Relaxed structures from a DFT study of these cases:
- the sublimation Ga2(C8H18As)2(Et)4(s) → Ga2(C8H18As)2(Et)4(g) (C8H18As has SMILES CC(C)(C)[As-]C(C)(C)C); molecular crystal, 2 formula units per primitive cell, hypothetical packing copied from the In analogue
- the sublimation 1/2 Ga2(C8H18As)2(Et)4(s) → GaAsC12H28(g) (C8H18As has SMILES CC(C)(C)[As-]C(C)(C)C); molecular crystal, 2 formula units per primitive cell, hypothetical packing copied from the In analogue
- gaseous Ga2(C8H18As)2(Et)4 in the saturated vapor over solid Ga2(C8H18As)2(Et)4 (C8H18As has SMILES CC(C)(C)[As-]C(C)(C)C); molecular crystal, 2 formula units per primitive cell, hypothetical packing copied from the In analogue
- gaseous GaAsC12H28 in the saturated vapor over solid Ga2(C8H18As)2(Et)4 (C8H18As has SMILES CC(C)(C)[As-]C(C)(C)C); molecular crystal, 2 formula units per primitive cell, hypothetical packing copied from the In analogue
- gaseous Ga2(C8H18As)2(Et)4 (C8H18As has SMILES CC(C)(C)[As-]C(C)(C)C); 2 formula units per primitive cell, hypothetical packing copied from the In analogue
- gaseous GaAsC12H28, the monomer of Ga2(C8H18As)2(Et)4 (C8H18As has SMILES CC(C)(C)[As-]C(C)(C)C); 2 formula units per primitive cell, hypothetical packing copied from the In analogue

They can include metastable forms, forms that only their symmetry keeps from distorting, and reference structures, such as a clean host or a free molecule. Many lattices were held, and may come from another functional.

The crystal (GaAsC12H28), relaxed in rev-vdW-DF2 with the lattice free:
{"group": "P2/c", "cell": {"a": 8.826, "b": 11.521, "c": 16.695, "beta": 120.95}, "sites": [["As", "2f", 0.5, 0.132, 0.75], ["As", "2f", 0.5, 0.4283, 0.75], ["C", "4g", 0.1222, 0.4511, 0.6602], ["C", "4g", 0.1356, 0.1095, 0.6938], ["C", "4g", 0.1966, 0.2084, 0.4299], ["C", "4g", 0.2131, 0.2799, 0.5113], ["C", "4g", 0.2288, 0.025, 0.1098], ["C", "4g", 0.2698, 0.3752, 0.1403], ["C", "4g", 0.2826, 0.0287, 0.7046], ["C", "4g", 0.2831, 0.4684, 0.2089], ["C", "4g", 0.2881, 0.4129, 0.2935], ["C", "4g", 0.3147, 0.0658, 0.2759], ["C", "4g", 0.3292, 0.1923, 0.9582], ["C", "4g", 0.3499, 0.2955, 0.9066], ["Ga", "4g", 0.4588, 0.2809, 0.625], ["H", "4g", 0.0022, 0.499, 0.1436], ["H", "4g", 0.0123, 0.0588, 0.6667], ["H", "4g", 0.061, 0.2106, 0.3681], ["H", "4g", 0.103, 0.4162, 0.5943], ["H", "4g", 0.1059, 0.0758, 0.0845], ["H", "4g", 0.1093, 0.1802, 0.6439], ["H", "4g", 0.1153, 0.2508, 0.5294], ["H", "4g", 0.1317, 0.3779, 0.705], ["H", "4g", 0.1426, 0.329, 0.1117], ["H", "4g", 0.1657, 0.3619, 0.2691], ["H", "4g", 0.1663, 0.1481, 0.7608], ["H", "4g", 0.1814, 0.3717, 0.4897], ["H", "4g", 0.1884, 0.1102, 0.2547], ["H", "4g", 0.2022, 0.0421, 0.5573], ["H", "4g", 0.2218, 0.3165, 0.8439], ["H", "4g", 0.2241, 0.2076, 0.9744], ["H", "4g", 0.2307, 0.1162, 0.4484], ["H", "4g", 0.2747, 0.4127, 0.0808], ["H", "4g", 0.2849, 0.2414, 0.4069], ["H", "4g", 0.2941, 0.4786, 0.3429], ["H", "4g", 0.2945, 0.1116, 0.9168], ["H", "4g", 0.3295, 0.0841, 0.1133], ["H", "4g", 0.3653, 0.03, 0.3464], ["H", "4g", 0.3754, 0.3099, 0.1741], ["H", "4g", 0.3882, 0.3736, 0.9518], ["H", "4g", 0.4004, 0.3534, 0.3318], ["H", "4g", 0.408, 0.1324, 0.2801], ["H", "4g", 0.4518, 0.1744, 0.0247]]}

A free molecule (2 As, 24 C, 2 Ga and 56 H atoms), relaxed in rev-vdW-DF2:
84
pbc="F F F"
H -2.963 -3.74 -2.616
H -3.282 -3.717 -0.87
H -1.611 -3.914 -1.468
H -4.447 -1.426 -1.016
H -3.647 -0.093 -1.884
H -4.224 -1.52 -2.777
H -1.29 -0.415 -2.882
H -2.008 -1.757 -3.802
H -0.539 -2.032 -2.833
H -4.259 -2.187 2.585
H -4.291 -2.498 0.837
H -4.161 -0.823 1.443
H -0.812 -3.567 1.864
H -2.272 -4.087 0.987
H -2.33 -3.858 2.749
H -2.113 -0.145 2.821
H -0.674 -1.197 2.874
H -2.135 -1.643 3.783
H 1.889 1.481 -3.78
H 0.403 1.781 -2.842
H 1.135 0.156 -2.862
H 3.177 3.43 -0.852
H 1.541 3.69 -1.514
H 2.92 3.422 -2.609
H 4.234 1.085 -0.896
H 4.087 1.151 -2.668
H 3.409 -0.229 -1.77
H 1.801 1.547 3.796
H 1.81 0.035 2.852
H 0.36 1.07 2.869
H 3.912 2.185 2.639
H 3.979 2.443 0.883
H 3.912 0.785 1.538
H 1.885 3.938 0.922
H 1.912 3.773 2.694
H 0.431 3.38 1.787
H -1.607 4.313 1.309
H -2.971 4.076 2.418
H -3.198 3.864 0.671
H -1.787 4.321 -1.175
H -2.104 4.07 -2.902
H -0.519 3.67 -2.22
H 3.566 -2.869 2.908
H 3.487 -1.234 2.233
H 3.884 -2.6 1.184
H 3.924 -2.412 -1.299
H 3.431 -3.699 -2.416
H 3.169 -3.888 -0.672
H -3.061 1.623 1.822
H -1.491 2.04 2.506
H -1.91 1.569 -2.6
H -3.182 2.222 -1.57
H 1.153 -2.19 2.596
H 1.55 -3.561 1.563
H 1.723 -1.85 -2.505
H 1.005 -3.311 -1.831
C -2.567 -3.397 -1.642
C -3.754 -1.186 -1.833
C -1.497 -1.495 -2.857
C -3.841 -1.863 1.614
C -1.905 -3.458 1.809
C -1.773 -1.189 2.842
C 1.356 1.234 -2.843
C 2.475 3.122 -1.641
C 3.565 0.859 -1.737
C 1.46 1.077 2.856
C 3.537 1.811 1.667
C 1.528 3.321 1.759
C -2.495 3.688 1.501
C -1.601 3.64 -2.018
C 3.247 -2.289 2.025
C 3.138 -3.16 -1.498
C -2.396 -1.878 -1.678
C -2.318 -1.991 1.657
C 2.235 1.613 -1.648
C 2.009 1.87 1.666
C -2.139 2.202 1.63
C -2.086 2.214 -1.725
C 1.756 -2.486 1.723
C 1.751 -2.52 -1.632
As -1.437 -1.18 -0.006
As 1.2 0.985 0.005
Ga -1.348 1.39 -0.041
Ga 1.1 -1.593 0.04

A free molecule (2 As, 24 C, 2 Ga and 56 H atoms), relaxed in rev-vdW-DF2:
84
pbc="F F F"
H -2.797 -3.682 -2.697
H -3.108 -3.714 -0.95
H -1.433 -3.823 -1.559
H -4.385 -1.474 -1.073
H -3.626 -0.08 -1.882
H -4.132 -1.499 -2.832
H -1.901 -1.643 -3.833
H -0.43 -1.849 -2.851
H -1.275 -0.276 -2.884
H -4.189 -2.634 0.739
H -4.193 -0.949 1.329
H -4.232 -2.306 2.483
H -0.697 -3.478 1.891
H -2.077 -4.075 0.938
H -2.237 -3.862 2.696
H -2.23 -0.129 2.765
H -0.729 -1.086 2.874
H -2.188 -1.619 3.743
H 1.958 1.604 -3.785
H 0.479 1.949 -2.85
H 1.151 0.297 -2.884
H 2.993 3.527 -2.576
H 3.244 3.506 -0.819
H 1.611 3.784 -1.482
H 4.148 1.261 -2.673
H 3.456 -0.139 -1.817
H 4.286 1.145 -0.903
H 1.813 1.598 3.791
H 1.789 0.092 2.838
H 0.369 1.172 2.842
H 3.954 2.19 2.662
H 4.046 2.46 0.909
H 3.935 0.8 1.549
H 1.998 4.003 0.936
H 1.991 3.821 2.705
H 0.515 3.479 1.771
H -3.984 2.733 0.662
H -3.985 2.881 2.431
H -3.936 1.279 1.671
H -0.631 3.973 -1.813
H -2.08 4.299 -0.85
H -2.179 4.284 -2.622
H 3.933 -2.515 1.212
H 3.586 -2.826 2.924
H 3.512 -1.175 2.288
H 3.993 -2.317 -1.279
H 3.523 -3.594 -2.417
H 3.236 -3.802 -0.678
H -1.615 1.963 2.515
H -1.688 3.407 1.506
H -1.69 1.79 -2.637
H -3.123 2.134 -1.67
H 1.175 -2.13 2.581
H 1.595 -3.494 1.546
H 1.81 -1.745 -2.508
H 1.086 -3.219 -1.867
C -2.413 -3.344 -1.717
C -3.69 -1.178 -1.87
C -1.417 -1.367 -2.878
C -3.807 -1.962 1.521
C -1.789 -3.431 1.781
C -1.826 -1.15 2.809
C 1.411 1.366 -2.853
C 2.544 3.215 -1.614
C 3.619 0.947 -1.754
C 1.469 1.143 2.843
C 3.581 1.833 1.684
C 1.61 3.389 1.76
C -3.558 2.311 1.587
C -1.716 3.783 -1.754
C 3.28 -2.225 2.05
C 3.214 -3.066 -1.497
C -2.307 -1.819 -1.717
C -2.282 -1.991 1.613
C 2.295 1.707 -1.65
C 2.055 1.927 1.665
C -2.025 2.357 1.573
C -2.029 2.283 -1.713
C 1.795 -2.419 1.718
C 1.826 -2.43 -1.645
As -1.387 -1.134 -0.021
As 1.257 1.054 -0.007
Ga -1.286 1.426 -0.051
Ga 1.16 -1.521 0.03

A free molecule (1 As, 12 C, 1 Ga and 28 H atoms), relaxed in rev-vdW-DF2:
42
pbc="F F F"
H -3.164 -1.689 1.63
H -3.181 -3.42 2.006
H -3.377 -2.875 0.33
H -3.553 -0.52 -1.19
H -3.563 -0.617 -2.96
H -2.454 0.496 -2.14
H 0.89 1.61 -3.539
H -0.156 0.354 -2.834
H 1.574 0.021 -3.114
H 0.324 2.772 0.018
H -0.887 1.832 -0.892
H 0.016 3.147 -1.69
H 2.848 2.481 -0.516
H 2.483 2.887 -2.209
H 3.336 1.37 -1.818
H 1.818 -0.708 3.621
H 2.869 -1.182 2.257
H 1.208 -1.813 2.366
H 2.387 1.662 3.065
H 1.957 2.388 1.502
H 3.312 1.229 1.604
H -0.485 1.529 1.677
H -0.017 0.998 3.309
H -0.769 -0.156 2.185
H -1.01 -3.744 0.747
H -0.79 -2.54 2.018
H -1.212 -1.59 -2.935
H -2.326 -2.604 -2.006
As 1.423 -0.31 -0.209
Ga -0.694 -1.507 -0.389
C -2.835 -2.677 1.268
C -2.905 -0.508 -2.082
C 0.851 0.791 -2.796
C 0.099 2.319 -0.959
C 2.543 2.055 -1.482
C 1.835 -0.925 2.537
C 2.303 1.459 1.981
C -0.066 0.688 2.247
C -1.313 -2.73 1.069
C -1.838 -1.614 -2.029
C 1.185 1.345 -1.409
C 1.333 0.297 1.759

A free molecule (1 As, 12 C, 1 Ga and 28 H atoms), relaxed in rev-vdW-DF2:
42
pbc="F F F"
H 1.68 -3.891 -2.468
H 0.96 -2.275 -2.644
H -0.024 -3.62 -2.056
H -0.192 -3.943 2.352
H 0.08 -3.17 3.926
H 1.375 -3.202 2.712
H -3.903 0.71 0.844
H -2.698 -0.597 0.934
H -3.424 -0.158 -0.636
H -2.246 2.231 2.023
H -0.651 2.566 1.32
H -0.989 0.97 2.041
H -1.792 3.246 -0.897
H -3.368 2.913 -0.143
H -2.926 2.119 -1.678
H 3.039 1.247 -2.154
H 1.573 0.86 -3.097
H 2.242 -0.332 -1.953
H 0.415 3.335 -0.483
H 0.415 2.976 -2.231
H 1.942 3.35 -1.39
H 1.339 1.536 1.198
H 2.875 1.791 0.333
H 2.24 0.148 0.524
H 2.405 -2.427 -0.532
H 1.401 -3.747 0.06
H 0.263 -0.901 2.799
H -1.294 -1.631 2.441
As -0.59 0.332 -1.118
Ga 0.192 -1.497 0.331
C 0.982 -3.172 -2.006
C 0.288 -3.082 2.846
C -3.047 0.246 0.319
C -1.417 1.785 1.439
C -2.533 2.457 -0.707
C 2.056 0.742 -2.114
C 0.969 2.833 -1.29
C 1.939 1.197 0.342
C 1.378 -2.836 -0.562
C -0.211 -1.751 2.274
C -1.947 1.289 0.096
C 1.207 1.352 -0.994
